Relaxed point defects in BeSiAs2 (Pmc21)

Each is one defect in a periodic cell, named by the atoms that it adds and removes. Nearby atoms may have rearranged, and its site needn't be the most stable one. Unless it was free, the lattice is the bulk crystal's, which may come from another functional.

One interstitial H atom (As24Be12HSi12, charge +1), loosely relaxed in r2SCAN:
49
Lattice="3.7474 -6.5035 6.2075 3.7474 -6.5035 -6.2075 7.4949 6.5035 0" pbc="T T T"
As 3.733 -4.556 -3.98
As 7.486 -4.305 -3.93
As 5.629 -7.757 -3.83
As 9.357 -1.269 -3.834
As 5.666 -1.17 -3.842
Si 5.692 -5.561 -3.061
Si 9.371 -5.476 -3.09
Be 7.486 -2.212 -3.079
Be 11.244 -2.192 -3.083
Si 9.271 0.932 -3.064
H 3.71 -3.423 -2.967
Be 3.754 -1.806 -3.022
As 7.505 -8.736 -0.822
As 7.51 -2.26 -0.819
As 11.256 -2.266 -0.819
As 3.764 -2.223 -0.805
As 7.509 4.24 -0.82
As 5.621 -5.336 -0.714
As 9.367 -5.331 -0.723
As 13.109 -5.349 -0.721
As 5.62 1.175 -0.717
As 9.357 1.152 -0.715
Be 7.48 -10.831 -0.055
Si 5.621 -7.57 0.006
Si 9.389 -7.562 -0.005
Si 13.121 -7.59 0.003
Be 3.737 -4.365 -0.016
Be 7.496 -4.366 0.015
Be 11.241 -4.375 0.011
Si 1.869 -1.062 0.011
Si 5.654 -1.052 0.019
Si 9.386 -1.083 0.02
Be 3.742 2.134 0.012
Be 7.49 2.136 0.018
As 3.73 -4.277 2.264
As 7.479 -4.275 2.278
As 11.236 -4.281 2.277
As 7.492 2.211 2.282
As 5.588 -7.671 2.376
As 5.628 -1.201 2.385
As 9.378 -1.21 2.389
Si 5.599 -5.439 3.115
Si 9.358 -5.443 3.122
Be 3.764 -2.186 3.109
Be 7.501 -2.167 3.114
Be 11.246 -2.178 3.13
Si 9.365 1.025 3.111
As 7.503 -2.265 5.379
As 5.614 -5.329 5.49

One interstitial H atom (As24Be12HSi12, charge -1), loosely relaxed in r2SCAN:
49
Lattice="3.7474 -6.5035 6.2075 3.7474 -6.5035 -6.2075 7.4949 6.5035 0" pbc="T T T"
As 3.758 -4.257 -3.938
As 7.508 -4.246 -3.941
As 5.65 -7.674 -3.841
As 5.676 -1.203 -3.752
As 9.406 -1.178 -3.838
Si 5.639 -5.438 -3.107
Si 9.387 -5.426 -3.105
Be 3.786 -2.15 -3.061
Be 7.552 -2.145 -3.08
Be 11.276 -2.138 -3.078
Si 9.38 1.053 -3.106
As 7.496 -8.837 -0.898
As 9.39 -5.223 -0.762
As 3.776 -2.239 -0.807
As 7.52 -2.183 -0.823
As 11.301 -2.19 -0.806
As 7.505 4.271 -0.837
As 5.66 -5.306 -0.745
As 13.127 -5.34 -0.723
As 5.617 1.233 -0.713
As 9.388 1.19 -0.734
Be 7.505 -10.896 -0.002
Si 13.076 -7.587 -0.017
Si 5.757 -7.54 0.019
Be 3.775 -4.364 -0.008
Be 7.515 -4.28 -0.019
Be 11.271 -4.317 -0.008
Si 1.887 -1.052 -0.005
Si 5.638 -1.008 0.011
Si 9.414 -1.043 0.011
Be 3.744 2.24 -0.012
Be 7.517 2.168 0.002
Si 8.979 -7.354 0.165
H 7.661 -6.728 0.701
As 3.766 -4.286 2.253
As 11.247 -4.27 2.27
As 7.509 -4.246 2.271
As 7.524 2.255 2.271
As 5.657 -7.703 2.387
As 5.653 -1.164 2.379
As 9.389 -1.182 2.385
Si 5.647 -5.46 3.1
Si 9.371 -5.453 3.128
Be 3.776 -2.168 3.066
Be 11.267 -2.154 3.105
Si 9.385 1.05 3.115
Be 7.516 -2.143 3.174
As 7.39 -2.135 5.439
As 5.65 -5.323 5.474

One interstitial H atom (As24Be12HSi12, atomic moments summing to 0.4 μB), loosely relaxed in r2SCAN:
49
Lattice="3.7474 -6.5035 6.2075 3.7474 -6.5035 -6.2075 7.4949 6.5035 0" pbc="T T T"
As 3.726 -4.693 -4.085
As 7.486 -4.308 -3.926
As 5.641 -7.751 -3.794
As 9.334 -1.261 -3.814
As 5.652 -1.161 -3.824
H 3.779 -3.323 -3.172
Si 5.672 -5.54 -3.071
Si 9.367 -5.465 -3.09
Be 7.469 -2.215 -3.078
Be 11.237 -2.18 -3.081
Si 9.292 0.963 -3.084
Be 3.757 -1.814 -2.97
As 7.507 -8.76 -0.808
As 7.5 -2.261 -0.813
As 11.253 -2.261 -0.817
As 3.755 -2.211 -0.782
As 7.51 4.243 -0.807
As 13.093 -5.357 -0.737
As 5.615 -5.34 -0.714
As 9.365 -5.337 -0.719
As 5.618 1.17 -0.721
As 9.361 1.155 -0.723
Be 7.48 -10.886 -0.078
Si 5.63 -7.576 0.019
Si 9.381 -7.569 0.014
Si 13.126 -7.585 0.022
Be 3.736 -4.354 -0.004
Be 7.494 -4.37 0.022
Be 11.237 -4.369 0.021
Si 5.647 -1.054 0.042
Si 9.379 -1.081 0.02
Be 3.739 2.131 0.016
Be 7.486 2.134 0.018
Si 1.859 -1.054 0.052
As 3.728 -4.279 2.274
As 7.491 -4.271 2.281
As 11.238 -4.267 2.287
As 7.482 2.221 2.283
As 5.602 -7.679 2.384
As 5.636 -1.194 2.406
As 9.382 -1.205 2.39
Si 5.608 -5.45 3.101
Si 9.358 -5.437 3.109
Be 3.771 -2.191 3.125
Be 7.509 -2.167 3.125
Be 11.256 -2.165 3.137
Si 9.358 1.036 3.103
As 7.504 -2.262 5.393
As 5.622 -5.343 5.471
